Relaxed structures from a DFT study of the Si vacancy at the Si core of the Lomer edge dislocation in SiC (F-43m)

They can include metastable forms and reference structures, such as a clean host or a free molecule. Learned potentials proposed many of the starting structures, and made any amorphous part.

The defect in the dipole's cell (C280Si279, charge -2, net moment 2 μB), relaxed in r2SCAN:
559
Lattice="15.3561 -15.482 -1.5404 15.3562 15.482 1.5401 0 0 12.3218" pbc="T T T"
Si 15.326 -13.822 -0.002
C 13.923 -12.655 -0.002
C 16.98 -12.731 -0.006
Si 15.746 -9.397 -0.005
Si 18.833 -9.449 -0.01
Si 12.732 -9.317 -0.002
Si 9.725 -9.211 0.002
C 20.43 -8.352 -0.006
C 14.27 -8.263 -0.004
C 17.313 -8.308 -0.007
C 8.183 -8.201 0.004
C 11.261 -8.205 -0.001
Si 6.65 -5.177 0.023
Si 9.685 -5.132 -0.007
Si 12.697 -5.049 -0.013
Si 15.71 -4.981 -0.004
Si 18.808 -4.946 -0.003
Si 21.96 -4.88 -0.002
Si 25.122 -4.878 -0.003
C 5.199 -4.064 0.035
C 8.146 -4.15 0.011
C 11.15 -4.03 -0.021
C 14.134 -3.897 -0.005
C 17.196 -3.856 -0.003
C 20.329 -3.79 -0.001
C 26.757 -3.786 -0.001
C 23.542 -3.691 -0.001
Si 9.286 -1.034 -0.01
Si 4.238 -0.679 -0.003
Si 12.154 -0.666 -0.005
Si 1.163 -0.58 0
Si 15.223 -0.579 -0.001
Si 18.338 -0.518 0
Si 28.753 -0.515 0
Si 21.542 -0.371 0.001
Si 25.543 -0.368 0.001
Si 7.043 -1.031 0.15
C 15.074 -14.905 1.54
Si 14.075 -11.564 1.539
Si 17.128 -11.633 1.535
C 18.761 -10.56 1.534
C 15.665 -10.49 1.537
C 12.675 -10.375 1.54
Si 8.185 -7.189 1.548
Si 11.257 -7.177 1.536
Si 14.274 -7.188 1.534
Si 17.319 -7.191 1.535
Si 20.43 -7.198 1.536
Si 23.541 -7.2 1.536
C 9.717 -6.165 1.536
C 12.759 -6.106 1.531
C 15.777 -6.08 1.535
C 18.859 -6.073 1.537
C 21.984 -6.033 1.537
Si 11.099 -3.007 1.532
Si 14.02 -2.813 1.538
Si 17.08 -2.754 1.539
Si 20.245 -2.664 1.54
Si 26.838 -2.663 1.539
Si 23.539 -2.534 1.54
C 9.578 -2.041 1.529
C 3.942 -1.756 1.542
C 12.424 -1.752 1.536
C 15.449 -1.668 1.538
C 18.55 -1.613 1.539
C 28.538 -1.61 1.54
C 21.767 -1.483 1.54
C 25.32 -1.48 1.54
Si 6.266 1.44 1.538
Si 10.12 1.436 1.534
Si 3.066 1.591 1.534
Si 13.313 1.599 1.536
Si 16.404 1.66 1.539
Si 19.428 1.754 1.541
Si 27.655 1.756 1.54
Si 22.251 2.079 1.543
Si 24.832 2.08 1.542
C 8.188 2.418 1.537
C 4.793 2.65 1.532
C 11.583 2.656 1.534
C 14.753 2.758 1.537
C 17.807 2.826 1.54
C 20.697 3.041 1.543
C 26.388 3.043 1.541
C 23.542 3.317 1.543
Si 6.622 5.947 1.533
Si 9.752 5.95 1.535
Si 12.9 6.041 1.536
Si 15.981 6.085 1.539
Si 18.991 6.157 1.543
Si 21.999 6.269 1.544
C 8.186 7.116 1.535
C 11.3 7.136 1.536
C 14.418 7.181 1.538
C 17.456 7.218 1.542
C 20.458 7.269 1.546
Si 19.016 10.414 1.547
Si 12.921 10.539 1.538
Si 16.018 10.5 1.538
C 14.536 11.628 1.539
C 17.595 11.582 1.541
C 6.639 -6.193 1.56
Si 8.174 -3.179 1.564
Si 5.25 -3.027 1.571
C 6.759 -2.062 1.629
Si 15.321 -13.819 3.08
C 13.919 -12.652 3.08
C 16.974 -12.724 3.078
Si 15.746 -9.395 3.078
Si 18.83 -9.444 3.078
Si 12.732 -9.316 3.08
Si 9.727 -9.211 3.084
C 14.27 -8.261 3.078
C 17.311 -8.305 3.078
C 20.429 -8.349 3.076
C 8.186 -8.202 3.089
C 11.263 -8.202 3.081
Si 6.647 -5.168 3.096
Si 9.716 -5.159 3.085
Si 12.723 -5.065 3.077
Si 15.722 -4.986 3.078
Si 18.814 -4.948 3.078
Si 21.961 -4.881 3.078
Si 25.12 -4.879 3.078
C 8.18 -4.18 3.101
C 5.176 -4.068 3.107
C 11.185 -4.053 3.076
C 14.154 -3.903 3.078
C 17.206 -3.859 3.079
C 20.333 -3.791 3.079
C 26.751 -3.787 3.079
C 23.541 -3.691 3.079
Si 7.041 -1.026 3.124
Si 9.326 -1.033 3.074
Si 4.187 -0.674 3.081
Si 12.186 -0.672 3.077
Si 1.135 -0.581 3.08
Si 15.239 -0.581 3.078
Si 18.345 -0.519 3.08
Si 28.74 -0.516 3.08
Si 21.544 -0.371 3.081
Si 25.538 -0.369 3.081
C 5.901 0.387 3.079
C 10.469 0.381 3.075
C 2.806 0.516 3.079
C 13.567 0.518 3.076
C 16.655 0.576 3.079
C 19.753 0.67 3.081
C 27.332 0.672 3.081
C 22.722 1.063 3.083
C 24.362 1.064 3.082
Si 8.188 3.59 3.074
Si 4.911 3.764 3.073
Si 11.462 3.765 3.074
Si 14.601 3.851 3.078
Si 17.65 3.913 3.081
Si 20.604 4.093 3.084
Si 26.478 4.096 3.081
Si 23.541 4.282 3.084
C 6.595 4.79 3.074
C 9.777 4.792 3.075
C 12.967 4.926 3.076
C 16.063 4.994 3.08
C 19.05 5.103 3.084
C 22.01 5.264 3.085
C 25.072 5.265 3.083
Si 11.298 8.286 3.077
Si 14.41 8.294 3.078
Si 17.448 8.286 3.083
Si 20.457 8.286 3.09
C 12.87 9.414 3.078
C 15.951 9.404 3.079
C 18.959 9.362 3.088
C 9.744 9.452 3.077
Si 14.649 12.729 3.081
Si 17.706 12.666 3.082
C 16.28 13.814 3.08
C 15.079 -14.905 4.62
Si 14.078 -11.564 4.621
Si 17.132 -11.634 4.622
C 18.767 -10.565 4.621
C 15.668 -10.491 4.621
C 12.677 -10.375 4.622
Si 8.185 -7.187 4.629
Si 11.264 -7.182 4.626
Si 14.279 -7.19 4.621
Si 17.321 -7.19 4.62
Si 20.431 -7.198 4.618
Si 23.542 -7.199 4.617
C 6.638 -6.182 4.635
C 9.725 -6.171 4.631
C 12.767 -6.112 4.622
C 15.78 -6.08 4.62
C 18.861 -6.073 4.619
C 21.985 -6.032 4.618
Si 8.18 -3.162 4.63
Si 5.255 -3.012 4.638
Si 11.116 -3.011 4.618
Si 14.029 -2.816 4.619
Si 17.086 -2.755 4.62
Si 20.247 -2.664 4.62
Si 26.835 -2.664 4.62
Si 23.539 -2.534 4.62
C 6.764 -2.039 4.644
C 9.6 -2.043 4.615
C 3.935 -1.754 4.622
C 12.437 -1.753 4.617
C 15.456 -1.669 4.619
C 18.554 -1.613 4.62
C 28.535 -1.61 4.621
C 21.769 -1.482 4.621
C 25.318 -1.48 4.621
Si 6.239 1.448 4.614
Si 10.138 1.439 4.614
Si 3.057 1.6 4.618
Si 13.318 1.6 4.617
Si 16.407 1.661 4.62
Si 19.429 1.754 4.622
Si 27.653 1.757 4.621
Si 22.251 2.079 4.623
Si 24.832 2.081 4.622
C 8.185 2.423 4.613
C 4.781 2.661 4.614
C 11.591 2.662 4.614
C 14.756 2.759 4.618
C 17.808 2.827 4.621
C 20.697 3.042 4.624
C 26.387 3.044 4.622
C 23.542 3.317 4.623
Si 6.62 5.951 4.615
Si 9.752 5.952 4.615
Si 12.9 6.042 4.618
Si 15.981 6.085 4.622
Si 18.99 6.156 4.626
Si 22 6.269 4.627
C 8.186 7.118 4.616
C 11.3 7.137 4.617
C 14.418 7.182 4.619
C 17.456 7.219 4.627
C 20.457 7.267 4.631
Si 18.999 10.406 4.633
Si 12.914 10.537 4.62
Si 16.006 10.496 4.622
C 14.523 11.626 4.62
C 17.573 11.577 4.623
C 5.912 0.393 6.148
Si 15.335 -13.821 6.161
C 13.928 -12.656 6.162
C 16.992 -12.735 6.163
Si 15.748 -9.396 6.162
Si 18.833 -9.446 6.16
Si 12.734 -9.317 6.163
Si 9.728 -9.213 6.165
C 20.432 -8.35 6.158
C 14.272 -8.263 6.162
C 17.313 -8.306 6.161
C 8.186 -8.205 6.166
C 11.264 -8.206 6.166
Si 6.65 -5.161 6.173
Si 9.709 -5.148 6.173
Si 12.717 -5.06 6.164
Si 15.72 -4.984 6.161
Si 18.813 -4.947 6.16
Si 21.961 -4.88 6.159
Si 25.121 -4.878 6.159
C 8.169 -4.158 6.174
C 5.206 -4.03 6.194
C 11.177 -4.045 6.166
C 14.149 -3.901 6.161
C 17.204 -3.858 6.16
C 20.333 -3.79 6.16
C 26.753 -3.787 6.16
C 23.542 -3.691 6.16
Si 7.053 -1.017 6.157
Si 9.326 -1.031 6.154
Si 4.198 -0.67 6.159
Si 12.181 -0.667 6.156
Si 1.141 -0.579 6.161
Si 15.236 -0.58 6.159
Si 18.344 -0.519 6.161
Si 28.743 -0.515 6.16
Si 21.544 -0.371 6.162
Si 25.54 -0.368 6.161
C 10.467 0.386 6.153
C 2.813 0.517 6.159
C 13.564 0.519 6.157
C 16.654 0.576 6.16
C 19.752 0.67 6.161
C 27.335 0.673 6.162
C 22.723 1.063 6.163
C 24.363 1.064 6.163
Si 8.19 3.594 6.151
Si 4.921 3.757 6.16
Si 11.46 3.764 6.157
Si 14.599 3.85 6.16
Si 17.649 3.912 6.162
Si 20.604 4.092 6.165
Si 26.48 4.095 6.163
Si 23.542 4.281 6.164
C 6.598 4.791 6.154
C 9.777 4.794 6.154
C 12.966 4.925 6.159
C 16.061 4.992 6.162
C 19.048 5.1 6.165
C 22.011 5.261 6.166
C 25.075 5.263 6.164
Si 11.297 8.286 6.159
Si 14.408 8.293 6.161
Si 17.449 8.289 6.17
Si 20.459 8.29 6.171
C 12.868 9.413 6.16
C 15.949 9.403 6.163
C 18.961 9.368 6.179
C 9.744 9.452 6.159
Si 14.644 12.727 6.161
Si 17.701 12.664 6.162
C 16.275 13.814 6.161
C 15.111 -14.91 7.702
Si 14.082 -11.566 7.702
Si 17.139 -11.637 7.7
C 18.775 -10.572 7.699
C 15.672 -10.494 7.701
C 12.679 -10.377 7.703
Si 8.184 -7.19 7.705
Si 11.256 -7.178 7.708
Si 14.274 -7.188 7.703
Si 17.319 -7.189 7.7
Si 20.431 -7.198 7.699
Si 23.543 -7.199 7.698
C 6.639 -6.192 7.702
C 9.715 -6.167 7.713
C 12.76 -6.109 7.705
C 15.776 -6.079 7.701
C 18.86 -6.072 7.7
C 21.985 -6.032 7.699
Si 8.163 -3.15 7.713
Si 5.3 -2.965 7.737
Si 11.082 -2.992 7.707
Si 14.012 -2.81 7.7
Si 17.077 -2.752 7.7
Si 20.244 -2.663 7.701
Si 26.841 -2.663 7.7
Si 23.539 -2.534 7.701
C 9.564 -2.021 7.709
C 3.953 -1.75 7.7
C 12.413 -1.748 7.698
C 15.443 -1.666 7.7
C 18.547 -1.612 7.701
C 28.544 -1.609 7.701
C 21.767 -1.482 7.702
C 25.322 -1.48 7.701
Si 6.309 1.42 7.69
Si 10.094 1.445 7.691
Si 3.086 1.59 7.702
Si 13.302 1.6 7.698
Si 16.399 1.66 7.7
Si 19.427 1.754 7.702
Si 27.659 1.756 7.702
Si 22.252 2.079 7.704
Si 24.834 2.08 7.703
C 8.196 2.424 7.683
C 4.814 2.633 7.703
C 11.574 2.654 7.697
C 14.747 2.756 7.7
C 17.804 2.825 7.702
C 20.697 3.04 7.705
C 26.391 3.042 7.703
C 23.543 3.316 7.704
Si 6.625 5.949 7.696
Si 9.752 5.952 7.697
Si 12.9 6.042 7.699
Si 15.98 6.084 7.703
Si 18.989 6.155 7.705
Si 22 6.267 7.706
C 8.187 7.118 7.697
C 11.3 7.137 7.699
C 14.418 7.182 7.701
C 17.454 7.216 7.707
C 20.458 7.264 7.707
Si 19.017 10.426 7.72
Si 12.917 10.537 7.701
Si 16.011 10.498 7.703
C 14.527 11.627 7.702
C 17.581 11.581 7.705
C 6.812 -1.915 7.79
C 7.192 -0.851 8.828
Si 15.339 -13.823 9.24
C 13.931 -12.657 9.24
C 16.999 -12.738 9.237
Si 15.748 -9.397 9.239
Si 18.835 -9.448 9.235
Si 12.733 -9.317 9.242
Si 9.725 -9.212 9.245
C 20.432 -8.351 9.237
C 14.271 -8.263 9.241
C 17.314 -8.307 9.239
C 8.184 -8.203 9.246
C 11.262 -8.206 9.245
Si 6.65 -5.169 9.236
Si 12.7 -5.053 9.244
Si 15.71 -4.98 9.24
Si 18.808 -4.946 9.24
Si 21.96 -4.88 9.24
Si 25.123 -4.878 9.24
C 5.2 -4.051 9.24
C 8.148 -4.144 9.249
C 11.156 -4.039 9.242
C 14.134 -3.896 9.24
C 17.196 -3.856 9.24
C 20.329 -3.789 9.24
C 26.758 -3.786 9.241
C 23.543 -3.69 9.24
Si 9.077 -0.998 9.181
Si 4.311 -0.691 9.233
Si 12.106 -0.666 9.235
Si 1.187 -0.582 9.239
Si 15.208 -0.579 9.238
Si 18.334 -0.519 9.241
Si 28.761 -0.515 9.241
Si 21.541 -0.372 9.242
Si 25.546 -0.369 9.242
C 6.134 0.201 9.186
C 10.334 0.371 9.232
C 2.891 0.496 9.242
C 13.514 0.515 9.237
C 16.634 0.575 9.241
C 19.745 0.67 9.242
C 27.348 0.671 9.242
C 22.723 1.062 9.244
C 24.366 1.063 9.243
Si 8.193 3.587 9.232
Si 4.931 3.745 9.234
Si 11.459 3.763 9.236
Si 14.597 3.849 9.24
Si 17.648 3.912 9.243
Si 20.604 4.091 9.245
Si 26.481 4.095 9.243
Si 23.542 4.281 9.245
C 6.603 4.785 9.236
C 9.777 4.791 9.237
C 12.965 4.924 9.238
C 16.06 4.991 9.242
C 19.049 5.1 9.245
C 22.01 5.261 9.246
C 25.074 5.262 9.245
Si 11.298 8.287 9.24
Si 14.411 8.295 9.242
Si 17.451 8.288 9.246
Si 20.459 8.287 9.246
C 12.871 9.414 9.241
C 15.954 9.405 9.244
C 9.745 9.452 9.24
Si 14.655 12.73 9.241
Si 17.719 12.669 9.243
C 16.291 13.816 9.241
Si 9.685 -5.131 9.251
C 18.964 9.365 9.25
C 9.4 -2.006 10.735
Si 6.332 1.365 10.741
C 4.838 2.597 10.748
C 15.091 -14.91 10.779
Si 14.08 -11.566 10.78
Si 17.137 -11.639 10.775
C 18.776 -10.579 10.768
C 15.671 -10.495 10.778
C 12.678 -10.378 10.781
Si 8.179 -7.185 10.786
Si 11.253 -7.176 10.782
Si 14.272 -7.188 10.779
Si 17.317 -7.189 10.778
Si 20.43 -7.198 10.777
Si 23.542 -7.2 10.778
C 6.637 -6.179 10.788
C 9.712 -6.165 10.783
C 12.757 -6.11 10.779
C 15.773 -6.078 10.779
C 18.858 -6.073 10.779
C 21.984 -6.032 10.779
Si 5.481 -3.055 10.809
Si 7.913 -3.103 10.799
Si 10.988 -2.977 10.758
Si 13.976 -2.809 10.778
Si 17.064 -2.752 10.78
Si 20.24 -2.663 10.781
Si 26.849 -2.664 10.781
Si 23.54 -2.535 10.781
C 4.133 -1.768 10.781
C 12.346 -1.745 10.775
C 15.415 -1.666 10.779
C 18.537 -1.612 10.781
C 28.566 -1.608 10.781
C 21.764 -1.482 10.782
C 25.329 -1.48 10.782
Si 10.102 1.442 10.772
Si 3.095 1.583 10.773
Si 13.297 1.6 10.777
Si 16.398 1.661 10.781
Si 19.425 1.754 10.783
Si 27.662 1.756 10.782
Si 22.252 2.078 10.784
Si 24.834 2.08 10.783
C 8.205 2.406 10.778
C 11.576 2.652 10.773
C 14.745 2.754 10.778
C 17.804 2.825 10.782
C 20.696 3.04 10.785
C 26.391 3.041 10.783
C 23.543 3.315 10.784
Si 6.625 5.947 10.776
Si 9.753 5.95 10.778
Si 12.9 6.041 10.779
Si 15.981 6.085 10.782
Si 18.99 6.157 10.785
Si 21.999 6.267 10.786
C 8.188 7.117 10.778
C 11.3 7.136 10.779
C 14.418 7.181 10.781
C 17.456 7.218 10.785
C 20.459 7.267 10.787
Si 19.019 10.422 10.787
Si 12.922 10.539 10.781
Si 16.02 10.501 10.784
C 14.538 11.629 10.782
C 17.595 11.584 10.784
C 5.918 0.375 12.314
C 10.437 0.38 12.311
C 2.835 0.5 12.315
C 13.548 0.516 12.318
C 16.645 0.574 12.32
C 19.749 0.67 12.322
C 27.341 0.671 12.321
C 22.722 1.062 12.324
C 24.364 1.063 12.323
Si 8.19 3.585 12.316
Si 4.934 3.735 12.301
Si 11.459 3.762 12.315
Si 14.598 3.849 12.319
Si 17.649 3.912 12.322
Si 20.604 4.092 12.325
Si 26.479 4.095 12.323
Si 23.541 4.281 12.325
C 6.602 4.783 12.313
C 9.777 4.789 12.316
C 12.965 4.923 12.317
C 16.061 4.991 12.321
C 19.049 5.101 12.325
C 22.01 5.262 12.326
C 25.073 5.263 12.324
Si 11.299 8.286 12.319
Si 14.412 8.294 12.32
Si 17.452 8.29 12.324
Si 20.461 8.291 12.327
C 12.872 9.414 12.32
C 15.954 9.405 12.322
C 18.964 9.369 12.326
C 9.745 9.452 12.319
Si 14.681 12.728 12.321
Si 17.795 12.659 12.321
C 16.355 13.816 12.322
